Relaxed structures from a DFT study of an adlayer of CH3O on Hf/N-terminated HfN(100)

They can include metastable forms and reference structures, such as a clean host or a free molecule. Learned potentials proposed many of the starting structures, and made any amorphous part.

A slab (C8H24Hf40N40O8), relaxed in rev-vdW-DF2 with the first 40 atoms held:
120
Lattice="10.1277 0 0 0 10.1277 0 0 0 25" pbc="T T F"
N 0.01 0 6
Hf 5.074 0 6
N 3.048 1.013 6
Hf 8.112 1.013 6
Hf 1.023 2.026 6
N 6.087 2.026 6
Hf 4.061 3.038 6
N 9.125 3.038 6
N 2.035 4.051 6
Hf 7.099 4.051 6
Hf 0.01 5.064 6
N 5.074 5.064 6
Hf 3.048 6.077 6
N 8.112 6.077 6
N 1.023 7.089 6
Hf 6.087 7.089 6
N 4.061 8.102 6
Hf 9.125 8.102 6
Hf 2.035 9.115 6
N 7.099 9.115 6
Hf 0.01 0 8.265
N 5.074 0 8.265
Hf 3.048 1.013 8.265
N 8.112 1.013 8.265
N 1.023 2.026 8.265
Hf 6.087 2.026 8.265
N 4.061 3.038 8.265
Hf 9.125 3.038 8.265
Hf 2.035 4.051 8.265
N 7.099 4.051 8.265
N 0.01 5.064 8.265
Hf 5.074 5.064 8.265
N 3.048 6.077 8.265
Hf 8.112 6.077 8.265
Hf 1.023 7.089 8.265
N 6.087 7.089 8.265
Hf 4.061 8.102 8.265
N 9.125 8.102 8.265
N 2.035 9.115 8.265
Hf 7.099 9.115 8.265
Hf 8.078 1.018 10.492
Hf 1.035 2.062 10.495
Hf 4.048 3.002 10.495
Hf 7.134 4.046 10.492
Hf 0.011 5.066 10.51
Hf 3.014 6.084 10.495
Hf 6.097 7.126 10.495
Hf 9.114 8.066 10.495
Hf 2.069 9.107 10.495
Hf 5.072 10.126 10.51
N 0.01 0 10.622
N 3.045 1.01 10.618
N 6.084 2.032 10.615
N 9.128 3.032 10.615
N 2.038 4.054 10.618
N 5.074 5.064 10.622
N 8.108 6.075 10.618
N 1.021 7.096 10.619
N 4.063 8.096 10.619
N 7.103 9.116 10.618
Hf 0.008 0.003 12.698
N 5.074 -0.001 12.732
N 8.123 1.005 12.723
N 1.018 2.008 12.727
N 4.065 3.055 12.727
N 7.088 4.059 12.723
N 0.009 5.064 12.732
Hf 5.075 5.061 12.698
N 3.065 6.066 12.732
N 6.08 7.073 12.733
N 9.132 8.119 12.733
N 2.019 9.126 12.732
Hf 3.039 1.013 13.017
Hf 6.089 2.012 12.974
Hf 9.122 3.052 12.974
Hf 2.044 4.051 13.017
Hf 8.102 6.077 13.017
Hf 1.02 7.082 12.994
Hf 4.063 8.109 12.994
Hf 7.109 9.114 13.017
O 3.058 0.945 14.937
O 5.99 2.304 14.91
O 9.221 2.759 14.91
O 2.025 4.119 14.937
O 8.097 5.978 14.933
O 0.969 7.285 14.926
O 4.114 7.906 14.926
O 7.114 9.213 14.933
H 9.153 0.723 15.311
H 6.053 4.341 15.311
H 0.592 1.553 15.67
C 9.619 1.665 15.685
C 5.59 3.398 15.685
H 4.489 3.509 15.671
H 3.767 6.025 15.707
H 1.31 9.167 15.709
C 4.311 6.961 15.937
C 0.767 8.23 15.937
H 5.388 6.731 16.049
H 9.817 8.458 16.045
C 3.381 0.743 16.281
C 1.7 4.321 16.28
C 8.327 5.718 16.286
C 6.88 9.471 16.285
H 6.908 0.43 16.475
H 4.383 1.147 16.496
H 0.699 3.914 16.495
H 8.301 4.631 16.473
H 1.691 5.4 16.51
H 3.387 9.792 16.511
H 9.319 6.097 16.583
H 5.888 9.093 16.58
H 9.291 1.777 16.735
H 5.918 3.286 16.735
H 2.643 1.244 16.935
H 2.439 3.821 16.935
H 7.558 6.211 16.909
H 3.937 7.338 16.908
H 1.138 7.854 16.909
H 7.647 8.976 16.91

A slab (C8H24Hf40N40O8), relaxed in rev-vdW-DF2 with the first 40 atoms held:
120
Lattice="10.1277 0 0 0 10.1277 0 0 0 25" pbc="T T F"
N 0.01 0 6
Hf 5.074 0 6
N 3.048 1.013 6
Hf 8.112 1.013 6
Hf 1.023 2.026 6
N 6.087 2.026 6
Hf 4.061 3.038 6
N 9.125 3.038 6
N 2.035 4.051 6
Hf 7.099 4.051 6
Hf 0.01 5.064 6
N 5.074 5.064 6
Hf 3.048 6.077 6
N 8.112 6.077 6
N 1.023 7.089 6
Hf 6.087 7.089 6
N 4.061 8.102 6
Hf 9.125 8.102 6
Hf 2.035 9.115 6
N 7.099 9.115 6
Hf 0.01 0 8.265
N 5.074 0 8.265
Hf 3.048 1.013 8.265
N 8.112 1.013 8.265
N 1.023 2.026 8.265
Hf 6.087 2.026 8.265
N 4.061 3.038 8.265
Hf 9.125 3.038 8.265
Hf 2.035 4.051 8.265
N 7.099 4.051 8.265
N 0.01 5.064 8.265
Hf 5.074 5.064 8.265
N 3.048 6.077 8.265
Hf 8.112 6.077 8.265
Hf 1.023 7.089 8.265
N 6.087 7.089 8.265
Hf 4.061 8.102 8.265
N 9.125 8.102 8.265
N 2.035 9.115 8.265
Hf 7.099 9.115 8.265
Hf 8.109 1.013 10.511
Hf 0.986 2.037 10.494
Hf 4.069 3.07 10.493
Hf 7.092 4.012 10.495
Hf 0.046 5.054 10.494
Hf 3.045 6.077 10.511
Hf 6.05 7.101 10.493
Hf 9.134 8.134 10.493
Hf 2.029 9.078 10.495
Hf 5.11 10.118 10.494
N 0.016 0.002 10.617
N 3.048 1.012 10.621
N 6.081 2.023 10.621
N 9.123 3.041 10.618
N 2.038 4.047 10.619
N 5.079 5.066 10.617
N 8.112 6.076 10.621
N 1.017 7.087 10.621
N 4.059 8.105 10.619
N 7.101 9.111 10.617
N 5.057 0.007 12.732
Hf 3.046 1.011 12.697
N 8.111 1.01 12.736
N 1.04 2.02 12.725
N 4.052 3.025 12.73
N 7.109 4.063 12.721
N 10.122 5.07 12.73
N 3.048 6.076 12.738
Hf 8.11 6.074 12.698
N 6.102 7.082 12.72
N 9.115 8.089 12.733
N 2.046 9.128 12.722
Hf 0.001 0 12.974
Hf 6.087 2.018 13.016
Hf 9.124 3.049 13.012
Hf 2.037 4.038 13.014
Hf 5.064 5.062 12.968
Hf 1.026 7.083 13.005
Hf 4.063 8.113 13.017
Hf 7.103 9.102 13.005
O 0.285 0.111 14.912
O 5.906 2.022 14.937
O 9.086 3.073 14.929
O 2.128 4.048 14.933
O 5.374 5.183 14.908
O 0.818 7.084 14.931
O 4.006 8.132 14.936
O 7.143 9.097 14.925
H 2.314 -0.001 15.338
H 7.414 5.066 15.288
C 6.495 5.592 15.64
H 6.646 6.685 15.551
C 1.379 0.491 15.696
H 1.517 1.59 15.672
H 9.385 8.044 15.873
C 10.091 7.213 16.032
C 5.204 2.183 16.134
H 4.358 1.469 16.195
H 4.805 3.208 16.203
H 9.522 6.276 16.195
C 8.965 2.862 16.3
C 2.296 4.38 16.278
C 3.767 7.891 16.289
C 7.074 9.403 16.283
H 3.249 4.916 16.421
H 2.764 7.456 16.423
H 7.76 0.105 16.524
H 9.224 1.819 16.55
H 7.929 3.051 16.629
H 1.472 5.027 16.62
H 6.049 9.697 16.559
H 1.244 0.178 16.748
H 6.386 5.342 16.713
H 4.514 7.187 16.695
H 2.305 3.467 16.903
H 9.64 3.537 16.857
H 7.358 8.527 16.896
H 3.828 8.831 16.868
H 5.862 1.996 17.002
H 0.541 7.42 16.953

A slab (C9H27Hf40N40O9), relaxed in rev-vdW-DF2 with the first 40 atoms held:
125
Lattice="10.1277 0 0 0 10.1277 0 0 0 25" pbc="T T F"
N 0.01 0 6
Hf 5.074 0 6
N 3.048 1.013 6
Hf 8.112 1.013 6
Hf 1.023 2.026 6
N 6.087 2.026 6
Hf 4.061 3.038 6
N 9.125 3.038 6
N 2.035 4.051 6
Hf 7.099 4.051 6
Hf 0.01 5.064 6
N 5.074 5.064 6
Hf 3.048 6.077 6
N 8.112 6.077 6
N 1.023 7.089 6
Hf 6.087 7.089 6
N 4.061 8.102 6
Hf 9.125 8.102 6
Hf 2.035 9.115 6
N 7.099 9.115 6
Hf 0.01 0 8.265
N 5.074 0 8.265
Hf 3.048 1.013 8.265
N 8.112 1.013 8.265
N 1.023 2.026 8.265
Hf 6.087 2.026 8.265
N 4.061 3.038 8.265
Hf 9.125 3.038 8.265
Hf 2.035 4.051 8.265
N 7.099 4.051 8.265
N 0.01 5.064 8.265
Hf 5.074 5.064 8.265
N 3.048 6.077 8.265
Hf 8.112 6.077 8.265
Hf 1.023 7.089 8.265
N 6.087 7.089 8.265
Hf 4.061 8.102 8.265
N 9.125 8.102 8.265
N 2.035 9.115 8.265
Hf 7.099 9.115 8.265
Hf 5.04 0.017 10.492
Hf 8.129 1.046 10.491
Hf 1.03 2.021 10.516
Hf 4.059 3.047 10.516
Hf 7.097 4.049 10.507
Hf 0.015 5.052 10.514
Hf 3.039 6.076 10.517
Hf 6.064 7.055 10.49
Hf 9.164 8.087 10.49
Hf 2.037 9.113 10.513
N 0.011 0.001 10.609
N 3.047 1.017 10.62
N 6.087 2.024 10.611
N 9.129 3.039 10.62
N 2.036 4.051 10.623
N 5.069 5.061 10.619
N 8.111 6.079 10.614
N 1.024 7.084 10.622
N 4.06 8.102 10.611
N 7.099 9.114 10.613
N 8.105 0.991 12.715
N 1.023 2.02 12.732
N 4.069 3.038 12.729
N 7.1 4.055 12.719
N 0.001 5.065 12.728
N 3.045 6.081 12.735
N 6.085 7.107 12.702
N 9.11 8.116 12.705
N 2.038 9.115 12.724
Hf 7.098 9.113 12.694
N 5.097 10.118 12.716
Hf 8.116 6.069 12.949
Hf 3.047 1.003 13.021
Hf 6.086 2.033 12.979
Hf 9.125 3.036 13.022
Hf 2.034 4.042 13.023
Hf 5.071 5.068 13.028
Hf 1.027 7.091 13.032
Hf 4.069 8.103 12.998
Hf 0 10.12 12.992
O 10.103 0.081 14.919
O 3.135 1.079 14.94
O 6.23 1.835 14.907
O 9.071 3.172 14.932
O 2.069 4.125 14.937
O 5.172 5.043 14.942
O 7.962 6.467 14.877
O 0.915 7.168 14.946
O 4.096 8.148 14.92
H 7.952 8.526 15.138
H 6.349 7.681 15.329
C 7.438 7.599 15.502
H 7.747 0.721 15.746
H 6.102 10.123 15.834
C 6.674 0.942 15.886
H 0.671 1.655 16.035
H 4.151 2.483 16.037
H 2.63 5.711 16.105
C 0.333 0.616 16.159
C 3.494 1.613 16.18
C 8.861 3.599 16.244
C 2.22 4.695 16.202
C 0.432 7.335 16.246
H 8.827 4.699 16.282
C 5.574 4.931 16.273
C 3.825 8.301 16.275
H 9.971 8.259 16.315
H 6.61 5.282 16.386
H 2.962 8.97 16.42
H 9.914 6.487 16.527
H 1.151 0.029 16.61
H 7.903 3.209 16.625
H 5.529 3.878 16.599
H 7.613 7.583 16.595
H 2.6 1.928 16.74
H 1.248 4.754 16.716
H 3.6 7.327 16.741
H 4.031 0.864 16.785
H 2.905 4.097 16.823
H 4.696 8.732 16.804
H 9.6 0.601 16.854
H 6.532 1.361 16.9
H 9.67 3.24 16.905
H 4.919 5.53 16.929
H 1.265 7.394 16.967

A slab (C9H27Hf40N40O9), relaxed in rev-vdW-DF2 with the first 40 atoms held:
125
Lattice="10.1277 0 0 0 10.1277 0 0 0 25" pbc="T T F"
N 0.01 0 6
Hf 5.074 0 6
N 3.048 1.013 6
Hf 8.112 1.013 6
Hf 1.023 2.026 6
N 6.087 2.026 6
Hf 4.061 3.038 6
N 9.125 3.038 6
N 2.035 4.051 6
Hf 7.099 4.051 6
Hf 0.01 5.064 6
N 5.074 5.064 6
Hf 3.048 6.077 6
N 8.112 6.077 6
N 1.023 7.089 6
Hf 6.087 7.089 6
N 4.061 8.102 6
Hf 9.125 8.102 6
Hf 2.035 9.115 6
N 7.099 9.115 6
Hf 0.01 0 8.265
N 5.074 0 8.265
Hf 3.048 1.013 8.265
N 8.112 1.013 8.265
N 1.023 2.026 8.265
Hf 6.087 2.026 8.265
N 4.061 3.038 8.265
Hf 9.125 3.038 8.265
Hf 2.035 4.051 8.265
N 7.099 4.051 8.265
N 0.01 5.064 8.265
Hf 5.074 5.064 8.265
N 3.048 6.077 8.265
Hf 8.112 6.077 8.265
Hf 1.023 7.089 8.265
N 6.087 7.089 8.265
Hf 4.061 8.102 8.265
N 9.125 8.102 8.265
N 2.035 9.115 8.265
Hf 7.099 9.115 8.265
Hf 5.04 0.016 10.492
Hf 8.129 1.045 10.491
Hf 1.03 2.02 10.516
Hf 4.059 3.046 10.516
Hf 7.098 4.049 10.507
Hf 0.015 5.051 10.514
Hf 3.039 6.076 10.517
Hf 6.064 7.054 10.49
Hf 9.164 8.085 10.491
Hf 2.037 9.112 10.513
N 0.011 -0.001 10.609
N 3.047 1.016 10.62
N 6.087 2.023 10.611
N 9.129 3.039 10.62
N 2.036 4.05 10.623
N 5.069 5.06 10.619
N 8.112 6.078 10.613
N 1.024 7.083 10.622
N 4.06 8.101 10.611
N 7.1 9.113 10.613
N 8.105 0.989 12.714
N 1.023 2.018 12.732
N 4.069 3.036 12.729
N 7.099 4.053 12.719
N 0.002 5.063 12.729
N 3.045 6.079 12.735
N 6.085 7.106 12.703
N 9.11 8.113 12.707
N 2.037 9.113 12.724
Hf 7.098 9.112 12.694
N 5.097 10.117 12.716
Hf 3.047 1.001 13.023
Hf 6.086 2.033 12.977
Hf 9.125 3.034 13.023
Hf 2.035 4.04 13.022
Hf 5.07 5.067 13.029
Hf 8.117 6.066 12.95
Hf 1.028 7.089 13.034
Hf 4.069 8.102 12.997
Hf 0 10.118 12.992
O 10.101 0.076 14.919
O 3.134 1.069 14.941
O 6.227 1.827 14.907
O 9.065 3.164 14.934
O 2.063 4.111 14.936
O 5.165 5.038 14.943
O 7.961 6.45 14.88
O 0.918 7.161 14.948
O 4.096 8.143 14.919
H 7.95 8.507 15.151
H 6.348 7.662 15.339
C 7.437 7.58 15.511
H 7.738 0.674 15.704
H 6.085 10.09 15.781
C 6.668 0.901 15.856
H 0.667 1.645 16.043
H 4.142 2.462 16.058
C 0.327 0.606 16.162
C 3.5 1.58 16.188
C 8.818 3.571 16.245
C 2.178 4.653 16.216
H 2.589 5.671 16.154
C 0.428 7.32 16.246
H 8.79 4.672 16.3
C 5.551 4.913 16.277
H 9.968 8.245 16.317
C 3.82 8.269 16.275
H 6.575 5.291 16.412
H 2.958 8.939 16.43
H 9.907 6.472 16.518
H 1.14 0.015 16.615
H 7.845 3.184 16.588
H 5.533 3.852 16.581
H 7.614 7.557 16.604
H 1.192 4.701 16.704
H 3.587 7.286 16.719
H 4.055 0.826 16.77
H 2.608 1.868 16.766
H 2.846 4.042 16.843
H 4.69 8.684 16.818
H 9.59 0.591 16.852
H 6.537 1.292 16.883
H 9.602 3.196 16.925
H 4.87 5.479 16.935
H 1.256 7.373 16.973

A slab (C9H27Hf40N40O9), relaxed in rev-vdW-DF2 with the first 40 atoms held:
125
Lattice="10.1277 0 0 0 10.1277 0 0 0 25" pbc="T T F"
N 0.01 0 6
Hf 5.074 0 6
N 3.048 1.013 6
Hf 8.112 1.013 6
Hf 1.023 2.026 6
N 6.087 2.026 6
Hf 4.061 3.038 6
N 9.125 3.038 6
N 2.035 4.051 6
Hf 7.099 4.051 6
Hf 0.01 5.064 6
N 5.074 5.064 6
Hf 3.048 6.077 6
N 8.112 6.077 6
N 1.023 7.089 6
Hf 6.087 7.089 6
N 4.061 8.102 6
Hf 9.125 8.102 6
Hf 2.035 9.115 6
N 7.099 9.115 6
Hf 0.01 0 8.265
N 5.074 0 8.265
Hf 3.048 1.013 8.265
N 8.112 1.013 8.265
N 1.023 2.026 8.265
Hf 6.087 2.026 8.265
N 4.061 3.038 8.265
Hf 9.125 3.038 8.265
Hf 2.035 4.051 8.265
N 7.099 4.051 8.265
N 0.01 5.064 8.265
Hf 5.074 5.064 8.265
N 3.048 6.077 8.265
Hf 8.112 6.077 8.265
Hf 1.023 7.089 8.265
N 6.087 7.089 8.265
Hf 4.061 8.102 8.265
N 9.125 8.102 8.265
N 2.035 9.115 8.265
Hf 7.099 9.115 8.265
Hf 5.073 0.01 10.517
Hf 8.109 1.012 10.513
Hf 1.017 2.018 10.516
Hf 4.049 3.034 10.514
Hf 7.082 4.013 10.491
Hf 0.042 5.047 10.491
Hf 3.046 6.079 10.507
Hf 6.051 7.112 10.49
Hf 9.141 8.137 10.491
Hf 2.044 9.118 10.516
N 0.013 0.001 10.62
N 3.047 1.013 10.623
N 6.08 2.024 10.622
N 9.124 3.038 10.609
N 2.036 4.048 10.62
N 5.075 5.065 10.613
N 8.111 6.077 10.613
N 1.02 7.09 10.611
N 4.058 8.108 10.619
N 7.098 9.117 10.611
N 5.077 0.004 12.735
N 8.11 1.012 12.724
N 1.015 2.026 12.731
N 4.06 3.047 12.729
N 7.11 4.067 12.707
N 10.114 5.072 12.714
N 3.05 6.077 12.72
Hf 8.109 6.078 12.694
N 6.104 7.091 12.703
N 9.114 8.079 12.716
N 2.034 9.108 12.729
Hf 10.126 0.002 13.023
Hf 3.037 1.014 13.022
Hf 6.086 2.021 13.034
Hf 9.116 3.048 12.992
Hf 2.031 4.051 13.023
Hf 5.063 5.06 12.951
Hf 1.03 7.091 12.976
Hf 4.065 8.107 13.029
Hf 7.1 9.107 12.996
O 3.103 0.992 14.936
O 6.157 2.132 14.949
O 9.203 3.077 14.919
O 2.16 4.118 14.934
O 5.44 5.22 14.881
O 0.821 6.952 14.907
O 4.037 8.019 14.943
O 7.141 9.082 14.918
O 0.064 10.044 14.941
H 7.497 5.232 15.154
H 6.651 6.833 15.342
C 6.569 5.745 15.514
H 9.776 5.447 15.689
C 10.008 6.516 15.845
H 9.074 7.105 15.759
H 0.646 2.39 16.047
H 1.46 9.046 16.064
H 4.649 0.501 16.186
C 3.629 0.91 16.225
C 6.317 2.628 16.245
C 9.733 2.729 16.163
C 2.558 4.399 16.242
C 0.569 9.676 16.19
H 7.243 3.216 16.312
H 3.658 4.41 16.308
C 3.916 7.654 16.283
C 7.258 9.37 16.272
H 7.938 0.096 16.425
H 4.301 6.634 16.434
H 5.47 3.279 16.513
H 2.184 5.389 16.549
H 9.143 1.916 16.619
H 6.545 5.567 16.607
H 2.856 7.67 16.59
H 3.667 1.908 16.689
H 6.274 9.622 16.704
H 0.841 0.44 16.776
H 7.656 8.5 16.828
H 9.945 9.108 16.762
H 3.012 0.255 16.86
H 2.161 3.642 16.941
H 9.716 3.596 16.85
H 0.26 6.642 16.877
H 4.479 8.348 16.929
H 6.371 1.804 16.976

A slab (C9H27Hf40N40O9), relaxed in rev-vdW-DF2 with the first 40 atoms held:
125
Lattice="10.1277 0 0 0 10.1277 0 0 0 25" pbc="T T F"
N 0.01 0 6
Hf 5.074 0 6
N 3.048 1.013 6
Hf 8.112 1.013 6
Hf 1.023 2.026 6
N 6.087 2.026 6
Hf 4.061 3.038 6
N 9.125 3.038 6
N 2.035 4.051 6
Hf 7.099 4.051 6
Hf 0.01 5.064 6
N 5.074 5.064 6
Hf 3.048 6.077 6
N 8.112 6.077 6
N 1.023 7.089 6
Hf 6.087 7.089 6
N 4.061 8.102 6
Hf 9.125 8.102 6
Hf 2.035 9.115 6
N 7.099 9.115 6
Hf 0.01 0 8.265
N 5.074 0 8.265
Hf 3.048 1.013 8.265
N 8.112 1.013 8.265
N 1.023 2.026 8.265
Hf 6.087 2.026 8.265
N 4.061 3.038 8.265
Hf 9.125 3.038 8.265
Hf 2.035 4.051 8.265
N 7.099 4.051 8.265
N 0.01 5.064 8.265
Hf 5.074 5.064 8.265
N 3.048 6.077 8.265
Hf 8.112 6.077 8.265
Hf 1.023 7.089 8.265
N 6.087 7.089 8.265
Hf 4.061 8.102 8.265
N 9.125 8.102 8.265
N 2.035 9.115 8.265
Hf 7.099 9.115 8.265
Hf 8.117 1.003 10.508
Hf 1.016 2.028 10.516
Hf 4.039 3.006 10.491
Hf 7.14 4.037 10.492
Hf 0.013 5.062 10.515
Hf 3.017 6.094 10.493
Hf 6.104 7.121 10.493
Hf 9.134 8.095 10.515
Hf 2.039 9.122 10.516
Hf 5.071 10.121 10.507
N 0.012 -0.001 10.619
N 3.046 1.01 10.618
N 6.086 2.027 10.609
N 9.129 3.034 10.618
N 2.035 4.053 10.615
N 5.075 5.063 10.614
N 8.112 6.077 10.617
N 1.022 7.093 10.62
N 4.061 8.099 10.616
N 7.105 9.116 10.617
N 8.106 1.017 12.719
N 1.026 2.032 12.73
N 4.064 3.057 12.704
N 7.087 4.058 12.701
N 0.008 5.064 12.727
Hf 5.074 5.06 12.695
N 3.067 6.068 12.725
N 6.079 7.073 12.721
N 9.125 8.095 12.727
N 2.044 9.114 12.723
N 5.077 10.124 12.719
Hf 6.098 2.014 12.942
Hf 3.047 1.014 13.018
Hf 9.131 3.037 13.031
Hf 2.042 4.054 13.011
Hf 8.106 6.069 13.01
Hf 1.026 7.089 13.015
Hf 4.066 8.101 13.011
Hf 7.102 9.115 13.006
Hf 0.008 10.122 13.006
O 0.057 0.084 14.918
O 3.172 0.99 14.931
O 5.967 2.37 14.881
O 9.077 3.107 14.944
O 2.086 4.105 14.93
O 7.853 6.11 14.931
O 0.88 7.121 14.936
O 4.05 7.923 14.932
O 7.089 9.281 14.915
H 5.695 4.42 15.102
H 4.252 3.381 15.428
C 5.347 3.437 15.525
H 6.277 7.108 15.785
H 9.515 8.072 15.974
H 0.91 1.501 16.123
C 7.119 6.465 16.069
C 0.187 7.331 16.128
C 0.408 0.524 16.192
C 3.63 0.774 16.232
H 4.074 6.257 16.153
C 3.827 7.334 16.176
C 7.103 9.729 16.234
H 7.146 0.703 16.262
H 4.724 0.873 16.267
C 8.756 3.346 16.279
C 1.944 4.21 16.31
H 7.796 2.863 16.53
H 8.67 4.428 16.459
H 9.86 6.391 16.481
H 2.77 7.429 16.463
H 5.616 3.478 16.598
H 1.125 4.899 16.565
H 6.738 5.568 16.587
H 3.352 9.892 16.574
H 1.098 9.939 16.672
H 9.641 0.626 16.828
H 1.722 3.224 16.755
H 2.871 4.588 16.777
H 7.749 7.018 16.786
H 7.977 9.323 16.772
H 6.192 9.398 16.763
H 3.187 1.509 16.927
H 9.531 2.942 16.949
H 0.865 7.706 16.918
H 4.453 7.809 16.954

A slab (C10H30Hf40N40O10), relaxed in rev-vdW-DF2 with the first 40 atoms held:
130
Lattice="10.1277 0 0 0 10.1277 0 0 0 25" pbc="T T F"
N 0.01 0 6
Hf 5.074 0 6
N 3.048 1.013 6
Hf 8.112 1.013 6
Hf 1.023 2.026 6
N 6.087 2.026 6
Hf 4.061 3.038 6
N 9.125 3.038 6
N 2.035 4.051 6
Hf 7.099 4.051 6
Hf 0.01 5.064 6
N 5.074 5.064 6
Hf 3.048 6.077 6
N 8.112 6.077 6
N 1.023 7.089 6
Hf 6.087 7.089 6
N 4.061 8.102 6
Hf 9.125 8.102 6
Hf 2.035 9.115 6
N 7.099 9.115 6
Hf 0.01 0 8.265
N 5.074 0 8.265
Hf 3.048 1.013 8.265
N 8.112 1.013 8.265
N 1.023 2.026 8.265
Hf 6.087 2.026 8.265
N 4.061 3.038 8.265
Hf 9.125 3.038 8.265
Hf 2.035 4.051 8.265
N 7.099 4.051 8.265
N 0.01 5.064 8.265
Hf 5.074 5.064 8.265
N 3.048 6.077 8.265
Hf 8.112 6.077 8.265
Hf 1.023 7.089 8.265
N 6.087 7.089 8.265
Hf 4.061 8.102 8.265
N 9.125 8.102 8.265
N 2.035 9.115 8.265
Hf 7.099 9.115 8.265
Hf 8.111 1.012 10.513
Hf 1.02 2.026 10.516
Hf 4.061 3.035 10.514
Hf 7.106 4.047 10.516
Hf 0.011 5.06 10.517
Hf 3.046 6.077 10.513
Hf 6.091 7.088 10.512
Hf 9.126 8.096 10.512
Hf 2.036 9.114 10.513
Hf 5.074 10.125 10.512
N 3.048 1.012 10.614
N 6.087 2.026 10.611
N 9.126 3.035 10.617
N 2.035 4.051 10.612
N 5.074 5.063 10.612
N 8.113 6.074 10.61
N 1.022 7.088 10.613
N 4.063 8.101 10.61
N 7.1 9.114 10.609
N 0.01 10.126 10.607
N 5.078 0.001 12.71
N 8.11 1.008 12.711
N 1.024 2.021 12.715
N 4.06 3.04 12.71
N 7.103 4.049 12.72
N 0.008 5.058 12.723
N 3.041 6.082 12.71
N 6.094 7.09 12.712
N 9.123 8.097 12.71
N 2.037 9.117 12.716
Hf 3.049 1.007 13.014
Hf 6.086 2.017 13.002
Hf 9.128 3.03 13.042
Hf 2.043 4.046 13.006
Hf 5.08 5.068 12.992
Hf 8.125 6.071 13.011
Hf 1.03 7.091 13.022
Hf 4.062 8.101 13.005
Hf 7.094 9.105 13.015
Hf 10.122 10.12 12.985
O 0.05 0.002 14.91
O 3.166 1.117 14.928
O 6.118 2.182 14.922
O 1.941 4.106 14.926
O 4.905 5.194 14.899
O 8.023 6.097 14.934
O 0.925 7.14 14.938
O 4.077 8.192 14.915
O 7.107 9.191 14.93
O 9.135 2.968 14.956
H 6.916 3.793 15.89
H 6.448 6.932 15.936
H 0.297 4.621 16.022
H 3.476 6.195 15.961
C 0.76 0.176 16.095
C 6.228 2.963 16.076
C 1.374 4.466 16.147
C 4.262 5.443 16.107
C 7.383 6.394 16.138
H 9.7 8.135 16.109
H 1.628 9.632 16.119
H 1.123 1.204 16.152
C 3.487 1.575 16.203
C 0.335 7.35 16.186
C 4.181 8.582 16.245
C 7.263 9.64 16.239
H 3.312 2.658 16.261
C 9.105 2.678 16.321
H 4.606 9.586 16.314
H 6.687 0.436 16.387
H 4.54 1.371 16.427
H 5.26 3.37 16.363
H 8.325 9.846 16.441
H 8.501 1.782 16.504
H 3.799 4.527 16.497
H 1.814 5.394 16.527
H 9.977 6.434 16.545
H 10.11 2.493 16.706
H 7.153 5.473 16.699
H 3.19 8.577 16.733
H 8.019 7.024 16.777
H 4.833 7.897 16.81
H 6.598 2.361 16.924
H 8.685 3.522 16.893
H 1.546 3.678 16.903
H 4.973 5.803 16.869
H 1.095 7.65 16.93
H 2.882 1.077 16.979
H 6.909 8.89 16.963
H 0.126 10.102 16.978
